Relaxed structures: amorphous SiO2/HfO2 with an oxide layer of 75% La and 25% Ta

Each slab has the added oxide between SiO2 below and HfO2 above. Learned potentials melted, quenched and relaxed it. DFT then relaxed only its middle, for up to 12 steps.

A slab (Hf24La6O110Si24Ta2), relaxed in r2SCAN:
166
Lattice="10.5 0 0 0 10.5 0 0 0 30" pbc="T T F"
O 3.506 0.895 5.425
O 6.03 0.002 5.552
O 0.724 1.404 5.575
O 8.492 1.073 5.653
O 3.828 8.836 5.864
Si 4.524 10.298 6.088
Si 2.151 1.126 6.308
Si 9.848 1.529 6.432
O 1.508 7.546 6.425
Si 7.138 0.727 6.498
O 4.62 3.964 6.537
O 7.426 4.479 6.481
O 1.972 4.996 6.634
O 9.909 5.659 6.715
O 9.697 3.078 6.839
Si 2.565 8.672 6.908
O 1.912 10.171 7.03
O 6.497 2.115 7.068
Si 6.124 3.7 7.14
Si 0.924 6.165 7.099
O 2.488 2.455 7.204
Si 3.104 3.962 7.204
Si 8.919 4.444 7.187
O 4.598 0.019 7.726
O 9.974 0.565 7.746
O 7.571 10.186 7.681
O 3.237 8.404 8.383
Si 8.942 10.105 8.564
O 6.092 4.233 8.683
O 3.309 4.565 8.669
O 0.801 6.593 8.669
O 8.658 4.427 8.806
O 9.435 8.549 8.798
Si 4.135 9.627 9.011
O 5.482 8.929 9.614
Si 7.331 4.106 9.721
Si 10.449 7.56 9.695
O 4.952 6.397 9.805
O 8.65 0.339 9.965
Si 3.941 5.165 10.031
O 3.501 10.465 10.219
O 6.897 2.683 10.422
Si 5.201 7.748 10.664
O 1.192 8.065 10.657
O 0.609 0.717 10.844
O 2.617 5.759 10.804
O 9.451 6.873 10.788
O 7.191 5.165 10.898
O 4.625 4.066 10.978
Si 9.567 1.038 11.134
O 9.654 2.668 11.443
Si 2.368 7.25 11.435
O 3.777 8.031 11.412
Si 5.676 2.888 11.514
O 4.466 1.814 11.579
La 1.588 2.555 11.635
Si 4.076 0.248 11.747
O 6.478 7.527 11.653
Si 6.714 5.964 12.233
O 5.336 9.975 12.3
Si 9.498 6.62 12.411
O 8.838 0.533 12.497
O 0.067 5.381 12.618
O 2.758 0.347 12.693
O 6.371 2.991 12.959
O 8.12 6.009 13.043
O 2.005 7.019 13.014
O 5.48 5.59 13.101
La 7.336 9.481 13.231
O 9.68 7.975 13.268
O 2.335 4.281 13.382
Si 1.428 5.563 13.532
La 8.785 2.651 13.738
O 0.961 1.79 13.784
Si 2.227 0.868 14.203
La 4.569 3.947 14.55
O 8.218 0.93 15.047
O 3.482 1.548 14.958
O 0.807 5.92 15.006
O 1.924 10.008 15.068
La 0.322 8.388 15.303
O 6.327 9.474 15.271
O 3.827 5.891 15.619
O 9.519 3.79 15.859
La 4.159 9.847 16.256
O 5.804 3.41 16.386
Hf 7.498 10.475 16.536
Ta 0.018 5.068 16.629
O 9.109 9.203 16.725
Si 2.928 6.043 16.883
O 9.635 6.675 16.998
O 2.038 7.471 16.975
O 5.691 0.735 17.134
O 1.926 4.704 17.052
O 5.554 7.812 17.246
Hf 5.8 2.544 18.046
O 3.347 0.904 18.266
O 7.849 1.363 18.272
O 3.519 6.2 18.406
O 10.425 4.307 18.492
Hf 9.232 8.192 18.488
O 0.579 9.309 18.609
O 7.334 9.34 18.606
O 0.375 1.662 18.654
O 4.036 3.504 18.731
O 7.375 3.841 18.734
Hf 2.269 2.435 18.831
O 3.971 8.884 18.902
Hf 9.134 2.73 19.024
Ta 5.894 7.975 18.968
Hf 2.1 7.861 19.107
O 7.715 6.911 19.21
O 0.136 6.968 19.398
O 5.644 1.212 19.965
Hf 3.938 0.059 20.104
Hf 3.897 5.067 20.087
O 5.474 6.416 20.073
Hf 0.412 0.126 20.152
Hf 7.404 0.202 20.161
Hf 7.211 5.187 20.188
Hf 0.527 5.269 20.248
O 2.228 1.274 20.464
O 9.111 1.4 20.532
O 2.067 3.887 20.453
O 2.273 6.401 20.52
O 9.176 9.304 20.483
O 9.143 4.228 20.646
O 5.75 9.255 20.645
O 5.626 4.032 20.725
O 2.102 9.255 20.658
O 0.401 5.162 22.291
O 3.886 5.163 22.291
O 7.391 5.162 22.287
O 0.4 10.413 22.294
O 3.895 10.411 22.298
O 7.399 10.412 22.3
O 0.401 2.636 22.493
O 3.898 2.635 22.491
O 7.402 2.637 22.488
O 0.394 7.887 22.486
O 3.894 7.886 22.492
O 7.396 7.886 22.483
Hf 2.149 3.753 22.779
Hf 5.648 3.752 22.773
Hf 9.152 3.75 22.775
Hf 2.144 9.004 22.779
Hf 5.646 9.003 22.782
Hf 9.146 9.004 22.779
Hf 0.4 1.164 23.883
Hf 3.9 1.166 23.882
Hf 7.401 1.169 23.882
Hf 0.394 6.417 23.876
Hf 3.892 6.414 23.876
Hf 7.393 6.416 23.871
O 5.641 5.123 24.241
O 9.145 5.125 24.242
O 2.151 2.315 24.309
O 5.652 2.316 24.302
O 9.15 2.316 24.309
O 2.145 5.124 24.253
O 2.141 7.566 24.306
O 5.646 7.563 24.304
O 9.142 7.565 24.303
O 2.147 10.373 24.254
O 5.649 10.373 24.255
O 9.153 10.373 24.252

A slab (Hf24La6O110Si24Ta2), relaxed in r2SCAN:
166
Lattice="10.5 0 0 0 10.5 0 0 0 30" pbc="T T F"
O 3.889 1.062 5.546
O 4.682 3.587 5.462
O 5.248 6.187 5.539
O 7.399 4.626 5.574
O 4.439 8.883 5.636
O 2.062 2.992 5.898
O 0.279 1.008 5.978
Si 5.783 4.693 5.957
O 9.86 3.636 6.15
Si 3.622 2.554 6.185
O 8.658 9.953 6.234
O 9.553 6.292 6.308
Si 5.192 7.603 6.334
Si 4.602 10.347 6.343
O 6.201 0.14 6.511
Si 0.587 2.57 6.47
Si 8.778 4.847 6.474
O 6.732 8.081 6.611
O 0.325 8.695 6.745
Si 10.162 10.208 6.776
Si 7.301 9.563 7.013
Si 10.303 7.266 7.399
O 5.727 4.439 7.549
O 4.367 7.405 7.704
O 3.867 2.398 7.804
O 4.069 10.345 7.888
O 8.222 4.952 8.021
O 1.017 6.368 8.015
O 0.714 2.523 8.086
O 10.142 0.188 8.33
O 9.318 7.638 8.643
O 7.586 9.566 8.616
Si 6.739 4.906 8.707
Si 4.22 1.172 8.83
Si 10.347 1.604 9.097
O 8.881 2.26 9.208
Si 4.479 6.776 9.177
O 5.972 6.161 9.336
O 3.206 5.825 9.416
O 5.663 1.382 9.51
Si 1.566 5.924 9.514
Si 8.521 8.671 9.569
O 3.092 1.129 10.011
O 7.016 3.934 9.995
O 0.979 4.584 10.17
O 4.54 7.93 10.37
O 0.47 1.39 10.519
Si 8.276 3.034 10.486
O 1.211 7.146 10.556
O 9.428 9.481 10.699
O 7.763 7.827 10.782
Si 6.081 1.145 11.072
Si 1.957 1.472 11.111
O 6.106 10.019 11.241
O 9.427 3.827 11.261
O 7.599 1.795 11.407
Si 5.161 8.74 11.64
O 1.99 2.95 11.78
Si 0.569 3.998 11.775
Si 8.786 8.521 11.885
O 5.143 1.911 12.092
Si 0.84 6.985 12.127
O 1.892 0.323 12.253
O 3.939 9.445 12.449
O 9.823 7.441 12.463
O 0.987 5.433 12.572
O 5.852 7.838 12.811
O 1.785 8.04 12.95
O 8.197 9.351 13.131
Si 2.46 9.516 13.074
O 0.007 3.156 13.233
La 3.897 1.704 13.917
La 8.174 1.176 14.026
O 6.22 0.152 14.43
La 4.941 6.008 14.443
Ta 6.773 8.743 14.538
O 2.489 10.097 14.561
Si 0.374 2.91 14.77
O 4.476 3.842 14.879
O 7.075 6.808 14.985
O 1.961 2.837 15.097
O 10.199 1.442 15.19
O 5.093 8.346 15.478
O 10.101 3.921 15.776
O 8.039 9.147 15.816
O 3.208 5.945 16.06
O 4.028 1.408 16.256
O 7.444 2.209 16.371
La 1.576 0.409 16.595
Hf 3.231 3.777 16.624
O 0.327 7.171 16.653
La 8.506 7.082 16.963
O 2.811 8.568 17.109
Hf 5.658 1.683 17.263
Hf 9.035 3.087 17.252
Ta 1.973 6.844 17.328
Hf 4.786 8.536 17.414
O 2.129 2.4 17.706
O 4.94 3.586 17.665
O 8.839 4.943 17.909
O 5.75 10.137 17.925
O 2.166 5.01 18.07
O 5.812 6.983 18.14
O 10.057 1.684 18.186
O 1.782 0.011 18.91
O 8.789 9.967 19.149
O 5.423 1.623 19.237
O 1.982 7.217 19.241
O 8.816 7.001 19.314
O 8.092 3.105 19.446
Hf 1.589 2.086 19.58
O 4.253 8.615 19.634
O 0.377 3.738 19.758
Hf 8.95 1.289 19.903
Hf 9.012 5.017 19.95
Hf 1.917 5.178 20.134
Hf 5.589 7.059 20.127
O 3.001 3.37 20.195
La 5.341 3.635 20.174
Hf 5.481 10.315 20.162
Hf 2.165 9.191 20.273
O 6.763 8.579 20.539
Hf 8.932 8.586 20.483
O 7.029 5.643 20.677
O 3.906 5.925 20.705
O 0.347 8.705 20.727
O 3.618 0.385 20.803
O 7.181 0.774 20.849
O 0.189 1.095 20.811
O 0.144 5.919 20.837
O 1.925 4.597 22.399
O 5.424 4.596 22.399
O 8.919 4.598 22.402
O 1.935 9.847 22.396
O 5.436 9.846 22.4
O 8.93 9.848 22.396
O 1.927 1.876 22.589
O 5.429 1.875 22.596
O 8.928 1.879 22.593
O 1.929 7.125 22.593
O 5.431 7.126 22.596
O 8.93 7.126 22.594
Hf 0.178 0.763 22.875
Hf 3.678 0.762 22.879
Hf 7.179 0.762 22.882
Hf 0.178 6.012 22.882
Hf 3.679 6.012 22.88
Hf 7.178 6.011 22.884
Hf 1.925 3.348 23.983
Hf 5.425 3.35 23.985
Hf 8.925 3.348 23.986
Hf 1.932 8.6 23.981
Hf 5.433 8.599 23.986
Hf 8.932 8.599 23.983
O 0.181 9.895 24.348
O 0.177 2.201 24.406
O 3.673 2.204 24.405
O 7.177 2.201 24.41
O 0.17 4.644 24.356
O 3.674 4.647 24.357
O 7.168 4.644 24.36
O 0.182 7.453 24.41
O 3.68 7.456 24.405
O 7.182 7.452 24.411
O 3.683 9.898 24.357
O 7.184 9.895 24.358

A slab (Hf24La6O110Si24Ta2), relaxed in r2SCAN:
166
Lattice="10.5 0 0 0 10.5 0 0 0 30" pbc="T T F"
O 6.337 0.711 5.432
O 6.951 3.549 5.363
O 4.456 2.57 5.733
O 8.089 6.135 5.688
O 9.718 8.455 5.745
Si 6.037 2.273 5.874
O 7.079 8.586 5.915
O 1.895 8.942 5.897
O 0.237 0.528 6.04
Si 7.242 4.876 6.335
Si 8.378 7.651 6.28
Si 0.393 9.435 6.338
O 2.039 2.406 6.37
O 3.613 6.975 6.424
O 4.548 9.423 6.404
Si 6.135 9.835 6.354
O 5.799 5.492 6.729
Si 3.227 8.515 6.752
Si 0.662 1.818 6.946
O 9.952 2.892 6.861
Si 3.451 2.865 6.989
O 3.433 4.455 7.271
Si 4.321 5.8 7.295
O 6.229 2.314 7.472
O 8.01 4.345 7.679
O 8.595 7.397 7.868
O 6.647 10.227 7.851
O 0.296 9.447 7.952
Si 8.977 3.139 8.143
O 2.76 8.645 8.326
O 3.767 2.085 8.406
Si 6.831 1.205 8.472
O 0.946 1.65 8.556
O 8.358 1.677 8.574
O 4.397 6.359 8.791
Si 1.286 8.733 9.013
O 0.512 7.299 9.19
Si 9.394 7.553 9.27
O 9.885 3.439 9.493
O 6.14 1.297 9.912
Si 0.333 2.183 9.941
Si 3.235 1.954 9.973
O 9.273 9.015 10.005
O 8.888 6.324 10.162
O 3.514 0.42 10.356
Si 4.363 6.731 10.377
O 1.677 9.222 10.518
O 1.787 2.494 10.617
O 4.256 8.337 10.59
O 10.034 1.091 10.827
O 6.619 3.697 10.812
O 4.221 2.865 10.885
O 5.856 6.254 10.896
Si 5.773 2.346 11.075
Si 3.219 9.502 11.1
O 3.079 6.073 11.155
Si 9.266 10.128 11.202
O 7.763 10.364 11.63
Si 6.66 5.067 11.66
O 0.441 5.385 11.739
Si 9.429 6.005 11.664
O 8.205 5.063 12.176
Si 1.958 5.767 12.345
O 9.324 7.335 12.532
O 10.17 9.799 12.519
O 5.77 1.807 12.579
O 3.406 9.63 12.686
O 5.809 5.015 13.059
O 1.69 7.151 13.228
O 2.476 4.566 13.266
La 6.699 10.285 13.566
La 0.211 1.356 13.778
Hf 0.109 8.201 13.751
La 3.986 2.949 13.877
O 8.334 1.293 14.23
O 2.378 1.467 14.259
Si 6.287 5.151 14.61
O 6.609 3.575 14.915
O 0.775 9.77 14.854
O 7.569 6.029 14.963
O 7.824 8.694 14.963
La 3.023 9.849 14.971
O 4.952 0.76 15.178
O 9.911 7.043 15.325
O 4.961 5.64 15.359
O 9.888 3.01 15.469
Ta 8.026 2.526 15.649
Si 8.306 7.347 15.638
O 7.107 1.329 16.723
O 4.251 3.229 16.708
O 1.9 4.513 16.726
La 10.185 5.084 16.804
Hf 3.601 5.435 16.8
Hf 5.047 1.511 17.024
O 8.155 3.825 17.174
O 2.971 7.281 17.226
O 8.274 7.069 17.25
O 3.267 0.363 17.392
O 5.898 2.288 18.823
O 3.756 5.39 18.815
O 0.974 1.439 18.907
O 1.161 8.906 18.947
Ta 2.346 0.022 19.039
Hf 7.5 3.62 19.039
O 6.358 5.387 19.009
O 1.079 5.706 18.98
O 6.435 8.524 18.978
La 2.378 3.44 19.062
Hf 7.633 6.972 19.166
Hf 2.587 7.222 19.225
O 8.933 5.133 19.348
O 3.617 9.135 19.56
O 3.5 1.311 19.856
O 8.838 2.514 19.869
O 9.249 7.382 20.354
Hf 10.319 1.607 20.622
Hf 5.07 5.326 20.598
Hf 10.435 5.546 20.585
Hf 5.347 8.738 20.575
O 9.284 10.425 20.623
Hf 5.201 1.973 20.682
O 4.002 7.031 20.715
Hf 10.485 8.921 20.662
O 3.946 3.666 20.8
O 0.846 3.634 20.936
O 1.4 0.023 21.064
O 6.027 0.117 21.07
O 6.523 3.63 21.062
O 6.544 7.024 21.102
O 1.264 7.145 21.086
O 0.058 1.851 22.739
O 5.306 1.852 22.746
O 0.058 5.352 22.74
O 5.307 5.351 22.746
O 0.058 8.851 22.741
O 5.308 8.851 22.745
O 2.585 1.847 22.941
O 7.833 1.847 22.941
O 2.585 5.347 22.939
O 7.834 5.348 22.94
O 2.586 8.847 22.937
O 7.835 8.846 22.941
Hf 1.473 0.097 23.225
Hf 6.722 0.096 23.23
Hf 1.472 3.597 23.224
Hf 6.721 3.597 23.23
Hf 1.472 7.097 23.223
Hf 6.721 7.097 23.23
Hf 4.058 1.845 24.33
Hf 9.31 1.846 24.325
Hf 4.057 5.346 24.33
Hf 9.309 5.346 24.326
Hf 4.057 8.845 24.328
Hf 9.31 8.845 24.327
O 0.105 0.1 24.697
O 5.353 0.098 24.702
O 0.105 3.598 24.696
O 5.354 3.598 24.704
O 0.105 7.099 24.698
O 5.353 7.1 24.703
O 2.913 0.096 24.752
O 8.165 0.096 24.753
O 2.912 3.597 24.752
O 8.165 3.597 24.752
O 2.912 7.096 24.751
O 8.164 7.096 24.754

A slab (Hf24La6O110Si24Ta2), relaxed in r2SCAN:
166
Lattice="10.5 0 0 0 10.5 0 0 0 30" pbc="T T F"
O 7.549 8.555 5.41
O 10.416 8.448 5.547
O 9.002 6.321 5.592
O 5.518 10.246 5.755
O 6.22 2.295 5.942
Si 8.935 7.883 5.952
O 3.552 1.296 6.052
O 8.865 1.651 6.135
O 2.024 6.709 6.204
O 2.268 9.375 6.163
O 0.997 1.225 6.28
Si 5.123 1.172 6.432
O 8.237 4.099 6.402
O 0.493 4.634 6.35
Si 1.264 8.144 6.451
Si 6.49 9.203 6.489
Si 9.44 5.14 6.62
Si 2.34 0.419 6.686
Si 7.66 2.62 6.654
Si 10.136 1.412 7.105
Si 1.809 5.321 7.071
O 5.609 8.139 7.345
O 3.163 4.462 7.373
O 7.305 10.165 7.537
O 8.773 8.165 7.56
O 9.89 0.076 7.984
O 0.75 8.021 8
O 5.156 1.197 8.07
O 10.246 2.674 8.134
O 9.471 5.821 8.098
O 2.434 0.303 8.296
O 7.465 2.416 8.258
Si 8.641 9.618 8.262
O 1.423 5.681 8.623
O 5.323 3.706 8.77
Si 4.047 4.688 8.765
O 4.529 6.225 8.776
Si 0.167 6.698 8.796
Si 5.025 7.752 8.821
Si 6.013 2.256 8.967
O 3.753 8.69 9.237
Si 3.004 10.048 9.595
Si 10.222 2.628 9.771
O 8.264 9.58 9.811
O 6.25 7.84 9.851
O 3.355 4.452 10.221
O 10.169 7.23 10.218
O 4.011 0.494 10.391
O 0.198 1.272 10.431
O 6.223 1.763 10.48
O 1.773 9.686 10.54
O 9.81 3.807 10.652
Si 7.189 8.788 10.731
Si 5.31 0.689 11.304
Si 0.742 0.041 11.426
O 6.187 9.801 11.506
Si 9.721 7.951 11.611
O 8.083 7.891 11.735
O 10.043 9.519 11.717
Si 3.371 5.008 11.799
O 1.903 5.739 11.99
O 4.596 6.013 12.204
O 4.783 1.086 12.727
O 1.391 0.588 12.758
O 3.466 3.79 12.848
O 10.413 7.128 12.787
La 9.797 4.407 13.191
Si 1.503 6.753 13.226
O 2.517 7.935 13.38
O 6.871 2.28 13.716
O 7.76 5.325 13.743
La 4.798 8.12 13.667
La 5.63 4.306 13.908
O 0.501 2.646 13.982
Si 5.688 1.291 14.119
Si 0.766 1.053 14.233
O 1.124 5.8 14.489
O 9.945 0.222 14.552
O 5.791 10.274 14.681
O 4.665 2.11 15.113
La 2.495 3.435 15.137
O 6.196 6.857 15.179
O 1.91 0.961 15.4
O 4.022 5.169 15.45
O 9.446 4.694 15.514
Ta 7.881 5.834 15.625
O 9.051 7.381 15.671
O 4.108 8.288 15.857
La 4.03 0.045 16.382
La 9.619 9.519 16.374
O 6.678 4.593 16.455
Hf 0.165 6.114 16.539
Hf 4.657 6.543 16.649
O 1.472 4.633 16.836
O 0.931 7.971 16.753
O 8.709 5.774 17.772
O 3.236 6.698 18.146
O 8.173 10.314 18.172
O 5.476 10.4 18.299
O 2.9 2.619 18.354
O 8.115 2.642 18.423
O 5.747 6.168 18.353
O 2.849 9.878 18.374
O 5.696 2.71 18.484
O 0.321 9.901 18.499
O 0.384 2.662 18.559
Hf 6.955 4.463 18.554
O 0.622 6.234 18.636
Hf 1.678 8.113 18.724
Hf 1.632 4.314 18.79
Ta 6.956 1.108 18.917
Hf 1.657 1.035 18.994
O 8.449 7.995 19.762
Hf 9.464 6.322 19.877
Hf 4.436 6.441 19.938
Hf 4.298 2.842 19.954
Hf 9.47 2.808 20.009
O 3.207 4.63 19.989
Hf 9.38 9.72 19.974
Hf 4.347 9.762 19.984
O 8.343 4.604 20.081
O 3.107 8.098 20.2
O 3.151 1.044 20.331
O 8.263 1.022 20.374
O 0.361 4.449 20.427
O 5.68 4.536 20.362
O 0.394 8.107 20.387
O 5.58 8.128 20.428
O 0.326 1.051 20.494
O 5.699 1.064 20.47
O 4.468 2.814 22.094
O 9.72 2.817 22.084
O 4.469 6.311 22.093
O 9.721 6.31 22.083
O 4.473 9.811 22.092
O 9.724 9.809 22.083
O 1.748 2.806 22.285
O 6.995 2.81 22.289
O 1.748 6.306 22.288
O 6.997 6.309 22.289
O 1.75 9.806 22.282
O 6.998 9.809 22.284
Hf 0.638 1.055 22.567
Hf 5.885 1.058 22.577
Hf 0.634 4.556 22.57
Hf 5.883 4.56 22.579
Hf 0.637 8.055 22.568
Hf 5.886 8.059 22.577
Hf 3.219 2.805 23.678
Hf 8.473 2.809 23.671
Hf 3.22 6.305 23.678
Hf 8.474 6.307 23.672
Hf 3.22 9.805 23.675
Hf 8.474 9.807 23.669
O 4.516 1.059 24.049
O 9.768 1.061 24.037
O 9.766 4.561 24.045
O 4.516 8.058 24.049
O 9.768 8.057 24.04
O 2.073 1.054 24.099
O 7.328 1.058 24.099
O 2.072 4.553 24.101
O 4.513 4.56 24.052
O 7.326 4.559 24.102
O 2.073 8.057 24.099
O 7.327 8.06 24.1

A slab (Hf24La6O110Si24Ta2), relaxed in r2SCAN:
166
Lattice="10.5 0 0 0 10.5 0 0 0 30" pbc="T T F"
O 5.884 4.93 5.399
O 6.747 2.186 5.485
O 7.482 9.965 5.551
O 4.007 6.961 5.683
O 6.456 7.503 5.697
O 4.28 2.982 5.848
O 2.08 8.963 5.891
O 2.395 1.121 5.967
O 1.597 6.34 6.02
Si 5.82 3.424 6.054
O 1.711 3.65 6.051
Si 5.43 6.338 6.126
Si 7.099 0.85 6.351
Si 2.645 7.499 6.373
O 8.898 7.745 6.409
Si 7.484 8.54 6.363
Si 2.865 2.581 6.488
O 9.919 5.189 6.47
Si 1.023 4.974 6.662
Si 1.762 10.338 6.722
O 0.201 0.15 7.051
O 5.765 0.5 7.251
Si 9.241 6.435 7.3
O 8.332 1.097 7.371
O 6.34 3.605 7.595
O 5.428 6.012 7.741
O 7.07 8.876 7.911
O 7.943 5.783 7.991
O 2.886 7.628 7.977
O 3.097 2.569 8.087
Si 9.657 0.679 8.181
O 2.472 10.2 8.165
O 1.308 4.886 8.264
Si 6.574 5.019 8.378
O 10.321 6.966 8.421
Si 6.027 9.979 8.501
Si 3.154 8.936 8.899
O 10.076 2.051 8.976
O 4.735 9.194 9.029
Si 0.592 5.848 9.339
O 9.357 10.078 9.32
Si 3.156 2.526 9.689
O 6.628 0.181 9.784
O 6.422 5.047 9.992
O 4.233 3.673 10.078
O 9.864 5.131 10.111
O 1.695 2.769 10.341
O 3.712 1.171 10.417
O 1.726 6.178 10.421
O 2.661 8.755 10.402
Si 0.214 2.14 10.506
O 6.67 2.614 10.684
Si 5.658 3.855 10.818
Si 9.37 10.153 10.97
Si 6.773 1.063 11.115
O 0.204 0.65 11.205
O 8.233 0.673 11.635
O 9.981 3.11 11.627
O 9.101 8.705 11.551
Si 9.691 4.734 11.672
La 7.124 7.367 11.824
O 4.845 8.002 11.915
Si 3.342 8.547 11.886
Si 3.983 0.927 12.027
Si 1.868 6.025 12.035
O 5.601 0.747 12.186
O 8.365 5.301 12.322
O 5.369 4.199 12.356
O 2.859 4.842 12.468
O 0.386 5.513 12.544
O 3.254 10.079 12.544
O 2.265 7.494 12.566
O 3.503 2.28 12.825
Si 3.962 3.866 13.162
O 7.307 7.396 13.996
La 0.458 2.062 14.554
O 4.13 4.08 14.7
La 9.359 6.219 14.651
O 3.503 7.261 14.912
O 9.603 3.794 15.02
O 10.381 0.194 15.491
La 5.668 7.72 15.538
O 0.352 7.922 15.557
O 1.006 5.465 15.743
O 5.257 9.973 16.014
Ta 2.093 7.042 16.057
O 0.844 2.494 16.692
O 6.261 5.901 16.825
O 3.705 1.997 16.905
La 4.687 4.228 16.914
O 9.02 5.896 16.942
Hf 0.141 9.43 16.885
Hf 10.289 4.18 16.955
O 6.357 2.076 17.191
O 2.204 8.69 17.168
Ta 4.984 0.715 17.301
O 3.018 5.982 17.324
O 8.808 9.077 17.582
O 8.703 3.63 18.199
Hf 7.667 5.639 18.36
O 0.992 4.339 18.566
O 3.755 0.041 18.707
O 0.886 10.402 18.737
La 2.081 2.209 18.821
O 6.255 0.279 18.893
Hf 7.449 2.269 18.907
O 6.328 4.066 18.98
O 0.973 7.413 18.98
O 6.643 7.595 18.974
Hf 7.769 9.319 19.231
O 3.642 4.278 19.341
Hf 2.213 5.701 19.274
Hf 2.453 8.961 19.323
O 8.751 0.838 19.527
O 3.637 7.213 19.504
O 8.835 6.176 19.887
O 3.967 2.051 20.53
O 9.186 8.959 20.545
Hf 10.408 0.25 20.569
Hf 4.97 0.359 20.603
Hf 5.127 3.778 20.61
Hf 10.284 7.216 20.611
Hf 5.293 7.54 20.561
O 3.896 9.217 20.837
O 1.034 1.833 20.879
O 6.52 2.192 20.858
O 5.918 5.672 21.039
O 1.21 9.124 21.009
O 6.458 9.238 21.027
O 1.289 5.824 21.061
O 5.205 0.396 22.692
O 10.453 0.398 22.69
O 5.2 3.885 22.694
O 10.45 3.886 22.7
O 5.203 7.386 22.688
O 10.452 7.384 22.69
O 2.478 0.389 22.881
O 7.728 0.392 22.888
O 2.474 3.885 22.894
O 7.725 3.889 22.897
O 2.474 7.382 22.878
O 7.725 7.39 22.885
Hf 1.358 2.136 23.18
Hf 6.61 2.14 23.182
Hf 1.358 5.633 23.179
Hf 6.61 5.638 23.177
Hf 1.362 9.136 23.167
Hf 6.613 9.14 23.175
Hf 3.944 0.385 24.271
Hf 9.197 0.39 24.275
Hf 3.945 3.883 24.277
Hf 9.194 3.888 24.283
Hf 3.943 7.383 24.267
Hf 9.194 7.389 24.272
O 5.234 5.637 24.643
O 5.234 9.137 24.639
O 10.486 9.14 24.634
O 2.794 2.131 24.706
O 5.234 2.138 24.651
O 8.046 2.138 24.711
O 10.486 2.135 24.654
O 2.795 5.638 24.703
O 8.044 5.644 24.705
O 10.484 5.64 24.651
O 2.795 9.133 24.692
O 8.047 9.139 24.703
